Relaxed structures from a DFT study of these cases:
- the reaction Hf* + F* + Hacnac(g) → Hf(acnac)* + HF(g) (acnac = 4-iminopent-2-en-2-olate) at a top Hf atom (originally bonded to already come out onto the surface, 6.3 Å from its site, and has 6 F) on fluorinated monoclinic HfO2(-111), with 18.3 F per nm²
- the reaction Hf(acnac)* + 3 F* → Hf vacancy + HfF3(acnac)(g) (acnac = 4-iminopent-2-en-2-olate) at a top Hf atom (originally bonded to already come out onto the surface, 6.3 Å from its site, and has 6 F) on fluorinated monoclinic HfO2(-111), with 18.3 F per nm²
- the reaction Hf* + 4 F* → Hf vacancy + HfF4(g) at a top Hf atom (originally bonded to already come out onto the surface, 6.3 Å from its site, and has 6 F) on fluorinated monoclinic HfO2(-111), with 18.3 F per nm²
- the reaction Hf* + 4 F* + Hacnac(g) → Hf vacancy + HfF3(acnac)(g) + HF(g) (acnac = 4-iminopent-2-en-2-olate) at a top Hf atom (originally bonded to already come out onto the surface, 6.3 Å from its site, and has 6 F) on fluorinated monoclinic HfO2(-111), with 18.3 F per nm²
- a top Hf atom (originally bonded to already come out onto the surface, 6.3 Å from its site, and has 6 F) carrying 1 acnac (the surface has 1 F fewer; acnac = 4-iminopent-2-en-2-olate) on fluorinated monoclinic HfO2(-111), with 18.3 F per nm²

They can include metastable forms and reference structures, such as a clean host or a free molecule. Learned potentials proposed many of the starting structures, and made any amorphous part.

A slab (C5F47H8Hf36NO49), relaxed in r2SCAN+rVV10 with the first 48 atoms held:
146
Lattice="11.8704 0 0 -4.9449 11.0328 0 0 0 30" pbc="T T F"
F 9.338 1.95 6.002
F 3.736 5.632 6
F -1.868 9.308 6
F 6.496 1.331 6.55
F 0.893 5.012 6.549
F 7.156 8.689 6.55
F 2.478 2.904 6.79
F 8.741 6.584 6.793
F 3.136 10.257 6.793
F -0.059 2.375 6.91
F 6.208 6.051 6.912
F 0.603 9.726 6.913
F 7.902 3.656 7.112
F 2.297 7.333 7.113
F -3.308 11.009 7.113
F 10.588 0.273 7.436
F 4.982 3.952 7.436
F -0.624 7.63 7.437
O 4.238 0.622 7.831
Hf 9.644 2.478 7.787
O -1.368 4.301 7.831
Hf 4.039 6.155 7.787
O 4.898 7.978 7.832
Hf -1.566 9.832 7.787
Hf 6.326 0.195 8.047
Hf 0.721 3.875 8.045
Hf 6.986 7.552 8.046
Hf 3.796 2.488 8.232
Hf -1.809 6.166 8.234
Hf 4.457 9.844 8.233
F 8.348 0.873 8.5
F 2.743 4.551 8.499
F -2.862 8.229 8.502
Hf 0.484 0.349 8.714
Hf 6.749 4.027 8.713
Hf 1.143 7.705 8.713
F 1.806 2.053 8.871
O 5.873 2.157 8.941
F 8.072 5.729 8.873
O 0.267 5.835 8.941
F 2.467 9.407 8.875
O 6.533 9.512 8.942
O -0.677 2.062 9.205
O 5.588 5.74 9.205
O -0.017 9.419 9.206
O 8.494 3.226 9.455
O 2.889 6.904 9.455
O -2.716 10.583 9.456
O 3.784 2.907 10.191
O -1.784 6.575 10.17
O 4.479 10.305 10.157
O 6.581 0.206 10.468
O 1.011 3.861 10.535
O 7.27 7.553 10.46
O 0.214 0.261 10.798
O 6.478 3.941 10.816
O 0.877 7.613 10.821
Hf 5.46 1.999 11.111
Hf -0.075 5.653 11.119
Hf 6.153 9.317 11.068
Hf -0.282 2.303 11.25
O 4.87 7.776 11.183
O 4.196 0.415 11.287
O -1.374 4.086 11.307
Hf 5.97 5.991 11.293
Hf 0.376 9.674 11.303
Hf 8.54 3.505 11.518
O 4.028 5.36 11.542
Hf 2.933 7.153 11.518
Hf -2.676 10.825 11.492
O 9.651 1.696 11.596
O -1.572 9.04 11.562
Hf 8.339 0.123 11.691
Hf -2.858 7.459 11.699
Hf 2.771 3.796 11.828
O 8.028 5.543 11.994
O 2.414 9.246 11.98
O 1.751 1.806 12.062
O 7.222 1.907 12.281
O -3.976 9.259 12.289
O 1.667 5.601 12.353
O -1.18 6.542 12.623
O 5.089 10.195 12.605
O 4.455 2.846 12.708
F -0.226 2.522 13.342
O 5.976 6.288 13.332
O 0.475 10.014 13.373
O 3.435 7.564 13.519
O 8.701 3.667 13.615
O -2.291 10.924 13.662
O -3.231 7.337 13.84
O 8.051 0.024 13.89
O 2.299 3.6 13.951
F 0.806 7.48 13.957
Hf 7.65 5.392 14.108
Hf 2.212 9.116 14.106
O 0.197 0.026 14.189
Hf 1.478 1.632 14.163
F -0.104 4.993 14.293
Hf 7.682 2.114 14.445
O 6.419 3.774 14.532
F 6.152 8.712 14.457
Hf -3.542 9.305 14.49
Hf 5.186 10.704 14.527
Hf -1.22 6.851 14.591
F 5.67 1.309 14.661
F 9.753 1.612 14.824
Hf 4.467 3.389 14.762
Hf 1.795 5.543 14.831
O 3.909 5.29 14.91
Hf 4.826 7.065 15.033
O -1.519 8.825 15.018
Hf -0.625 10.656 15.034
F 3.322 1.649 15.199
F 3.965 9.256 15.398
F 9.329 5.557 15.452
F 6.665 6.193 15.71
F 2.537 7.273 15.723
F 1.157 9.687 15.742
F 0.612 1.983 15.97
F 0.101 6.555 16.085
F -2.975 10.864 16.075
F 7.818 8.692 16.246
F 7.71 1.985 16.347
F 1.78 4.525 16.426
F 5.894 10.778 16.521
F 4.713 3.15 16.649
F 4.394 0.017 16.915
F 4.843 7.359 16.914
Hf 0.631 0.45 17.587
H 3.197 1.411 18.146
N 2.233 1.707 18.302
H 9.669 3.706 18.362
O -0.455 1.741 18.578
H 3.481 4.517 18.578
F -4.097 10.103 18.844
C 2.152 2.897 18.863
C -0.318 2.986 18.989
H 4.287 3.037 19.097
C 0.917 3.544 19.147
C 3.393 3.641 19.226
C -1.592 3.694 19.27
H 0.971 4.558 19.518
H -1.425 4.713 19.609
H 9.707 3.142 20.021
H 3.323 4.003 20.253

A slab (C5F47H8Hf36NO49), relaxed in r2SCAN+rVV10 with the first 48 atoms held:
146
Lattice="11.8704 0 0 -4.9449 11.0328 0 0 0 30" pbc="T T F"
F 9.338 1.95 6.002
F 3.736 5.632 6
F -1.868 9.308 6
F 6.496 1.331 6.55
F 0.893 5.012 6.549
F 7.156 8.689 6.55
F 2.478 2.904 6.79
F 8.741 6.584 6.793
F 3.136 10.257 6.793
F -0.059 2.375 6.91
F 6.208 6.051 6.912
F 0.603 9.726 6.913
F 7.902 3.656 7.112
F 2.297 7.333 7.113
F -3.308 11.009 7.113
F 10.588 0.273 7.436
F 4.982 3.952 7.436
F -0.624 7.63 7.437
O 4.238 0.622 7.831
Hf 9.644 2.478 7.787
O -1.368 4.301 7.831
Hf 4.039 6.155 7.787
O 4.898 7.978 7.832
Hf -1.566 9.832 7.787
Hf 6.326 0.195 8.047
Hf 0.721 3.875 8.045
Hf 6.986 7.552 8.046
Hf 3.796 2.488 8.232
Hf -1.809 6.166 8.234
Hf 4.457 9.844 8.233
F 8.348 0.873 8.5
F 2.743 4.551 8.499
F -2.862 8.229 8.502
Hf 0.484 0.349 8.714
Hf 6.749 4.027 8.713
Hf 1.143 7.705 8.713
F 1.806 2.053 8.871
O 5.873 2.157 8.941
F 8.072 5.729 8.873
O 0.267 5.835 8.941
F 2.467 9.407 8.875
O 6.533 9.512 8.942
O -0.677 2.062 9.205
O 5.588 5.74 9.205
O -0.017 9.419 9.206
O 8.494 3.226 9.455
O 2.889 6.904 9.455
O -2.716 10.583 9.456
O 3.786 2.894 10.178
O -1.811 6.576 10.174
O 4.48 10.277 10.175
O 6.598 0.195 10.466
O 0.967 3.81 10.468
O 7.285 7.562 10.51
O 0.227 0.263 10.809
O 6.485 3.931 10.807
O 0.854 7.637 10.809
Hf 5.501 1.967 11.048
Hf -0.097 5.641 11.086
Hf 6.155 9.319 11.101
Hf -0.297 2.292 11.249
O 4.888 7.766 11.239
O 4.2 0.432 11.275
O -1.388 4.07 11.335
Hf 5.964 5.984 11.3
Hf 0.368 9.67 11.315
Hf 8.53 3.489 11.526
O 4.037 5.347 11.509
Hf 2.913 7.13 11.514
Hf -2.667 10.843 11.508
O 9.629 1.687 11.574
O -1.583 9.045 11.569
Hf 8.358 0.1 11.728
Hf -2.853 7.457 11.745
Hf 2.723 3.832 11.759
O 8.001 5.533 12.035
O 2.414 9.222 11.988
O 1.739 1.838 12.108
O 1.655 5.588 12.121
O 7.207 1.883 12.301
O -3.965 9.29 12.359
O 4.519 2.916 12.62
O -1.177 6.501 12.636
O 5.132 10.221 12.647
F -0.273 2.455 13.356
O 5.875 6.108 13.389
O 0.446 10.031 13.372
O 3.422 7.477 13.539
O 8.68 3.619 13.628
O -2.272 10.981 13.647
O 2.43 3.656 13.89
O -3.233 7.299 13.877
O 3.104 11.021 13.909
F 0.792 7.494 14.015
Hf 7.665 5.361 14.138
Hf 2.156 9.059 14.074
Hf 1.452 1.663 14.202
F 0.098 4.986 14.284
O 0.207 0.056 14.43
F 6.124 8.625 14.416
Hf 7.712 2.04 14.475
Hf 4.525 3.261 14.522
Hf -3.507 9.32 14.527
F 5.602 1.32 14.598
Hf -1.123 6.769 14.602
Hf 5.175 10.599 14.64
O 6.451 3.704 14.7
F 9.744 1.529 14.949
Hf 4.735 6.905 15.021
O -1.484 8.721 14.994
Hf -0.671 10.594 15.122
F 3.334 1.78 15.337
O 3.98 5.032 15.294
F 9.396 5.456 15.408
F 3.814 9.135 15.357
Hf 1.792 5.039 15.497
F 0.936 2.897 15.714
F 6.649 6.144 15.72
F 1.103 9.549 15.743
F 2.598 6.932 15.822
F -2.673 10.654 15.98
F 0.15 6.306 16.204
F 7.738 8.585 16.266
F 7.586 1.8 16.36
F 5.699 10.208 16.545
F 5.122 7.692 16.824
F 4.646 0.202 16.88
F 2.041 4.536 17.278
H 7.35 4.477 17.53
H 9.028 4.23 18.093
Hf 6.59 8.891 18.148
C 8.088 4.741 18.291
H -0.094 8.227 18.264
H -1.497 6.18 18.355
C 8.246 6.226 18.36
C -2.371 6.815 18.398
O 7.154 6.902 18.431
C -2.19 8.179 18.713
F 6.816 10.712 18.744
N -3.199 9.018 18.813
C -0.794 8.653 18.986
H -0.719 9.738 18.954
H -2.914 9.954 19.081
H 7.688 4.383 19.243
F 5.245 8.598 19.446
H -0.475 8.305 19.972

A slab (C5F47H8Hf36NO49), relaxed in r2SCAN+rVV10 with the first 48 atoms held:
146
Lattice="11.8704 0 0 -4.9449 11.0328 0 0 0 30" pbc="T T F"
F 9.338 1.95 6.002
F 3.736 5.632 6
F -1.868 9.308 6
F 6.496 1.331 6.55
F 0.893 5.012 6.549
F 7.156 8.689 6.55
F 2.478 2.904 6.79
F 8.741 6.584 6.793
F 3.136 10.257 6.793
F -0.059 2.375 6.91
F 6.208 6.051 6.912
F 0.603 9.726 6.913
F 7.902 3.656 7.112
F 2.297 7.333 7.113
F -3.308 11.009 7.113
F 10.588 0.273 7.436
F 4.982 3.952 7.436
F -0.624 7.63 7.437
O 4.238 0.622 7.831
Hf 9.644 2.478 7.787
O -1.368 4.301 7.831
Hf 4.039 6.155 7.787
O 4.898 7.978 7.832
Hf -1.566 9.832 7.787
Hf 6.326 0.195 8.047
Hf 0.721 3.875 8.045
Hf 6.986 7.552 8.046
Hf 3.796 2.488 8.232
Hf -1.809 6.166 8.234
Hf 4.457 9.844 8.233
F 8.348 0.873 8.5
F 2.743 4.551 8.499
F -2.862 8.229 8.502
Hf 0.484 0.349 8.714
Hf 6.749 4.027 8.713
Hf 1.143 7.705 8.713
F 1.806 2.053 8.871
O 5.873 2.157 8.941
F 8.072 5.729 8.873
O 0.267 5.835 8.941
F 2.467 9.407 8.875
O 6.533 9.512 8.942
O -0.677 2.062 9.205
O 5.588 5.74 9.205
O -0.017 9.419 9.206
O 8.494 3.226 9.455
O 2.889 6.904 9.455
O -2.716 10.583 9.456
O 3.789 2.902 10.18
O -1.805 6.57 10.175
O 4.48 10.284 10.167
O 6.594 0.198 10.462
O 0.975 3.838 10.471
O 7.274 7.555 10.496
O 0.215 0.256 10.809
O 6.481 3.935 10.809
O 0.865 7.625 10.812
Hf 5.493 1.973 11.054
Hf -0.095 5.647 11.094
Hf 6.156 9.319 11.095
O 4.876 7.766 11.236
O 4.208 0.431 11.283
Hf -0.281 2.291 11.258
O -1.38 4.076 11.342
Hf 5.965 5.984 11.296
Hf 0.364 9.667 11.31
Hf 8.536 3.496 11.525
O 4.028 5.345 11.525
Hf 2.92 7.128 11.511
Hf -2.674 10.854 11.513
O 9.637 1.691 11.59
O -1.579 9.045 11.552
Hf 8.357 0.109 11.709
Hf -2.853 7.462 11.733
Hf 2.707 3.809 11.766
O 8.013 5.533 12.024
O 2.423 9.22 11.984
O 1.75 1.844 12.058
O 1.647 5.583 12.212
O 7.203 1.896 12.288
O -3.954 9.271 12.328
O 4.485 2.917 12.644
O -1.157 6.538 12.637
O 5.098 10.2 12.627
F -0.242 2.472 13.347
O 5.926 6.189 13.371
O 0.443 9.97 13.374
O 8.661 3.634 13.63
O 3.382 7.444 13.562
O -2.246 10.971 13.634
O 8.033 0.007 13.889
O 2.35 3.647 13.926
O -3.235 7.299 13.87
Hf 7.656 5.364 14.137
F 0.877 7.396 14.064
Hf 2.187 9.098 14.071
O 0.215 0.004 14.252
Hf 1.452 1.635 14.266
F 0.002 4.962 14.308
F 6.161 8.645 14.38
Hf 7.672 2.053 14.46
Hf 4.474 3.3 14.541
Hf -3.518 9.319 14.513
F 5.579 1.314 14.556
Hf -1.174 6.781 14.609
Hf 5.204 10.679 14.598
O 6.414 3.716 14.681
F 9.722 1.581 14.905
Hf 4.821 7.007 15.009
O -1.49 8.727 15.005
O 4.004 5.156 15.107
Hf 1.848 5.442 15.075
Hf -0.674 10.596 15.108
F 3.907 9.177 15.306
F 3.338 1.797 15.361
F 9.355 5.497 15.451
F 6.654 6.131 15.74
F 1.124 9.561 15.729
F 0.665 2.205 15.893
F 2.736 7.098 15.925
F -2.717 10.684 15.94
F 0.153 6.459 16.147
F 7.558 1.776 16.338
F 7.716 8.596 16.266
F 5.813 10.354 16.469
F 1.858 4.433 16.644
F 5.231 7.755 16.82
F 4.644 0.199 16.863
H -0.75 8.514 18.11
Hf 6.564 8.99 18.153
H 1.05 2.617 18.458
O -3.284 8.91 18.65
H 11.139 0.541 18.928
F 4.866 9.541 18.861
N -4.849 10.988 18.875
C -0.964 9.045 19.042
C -2.308 9.692 18.957
C 2.462 0.007 19.204
C 1.201 0.622 19.162
F 6.517 7.398 19.193
H -0.171 9.763 19.232
H 3.327 0.61 19.439
C 1.104 2.095 19.418
H -0.979 8.291 19.832
H 0.199 2.335 19.977
H 1.97 2.469 19.96
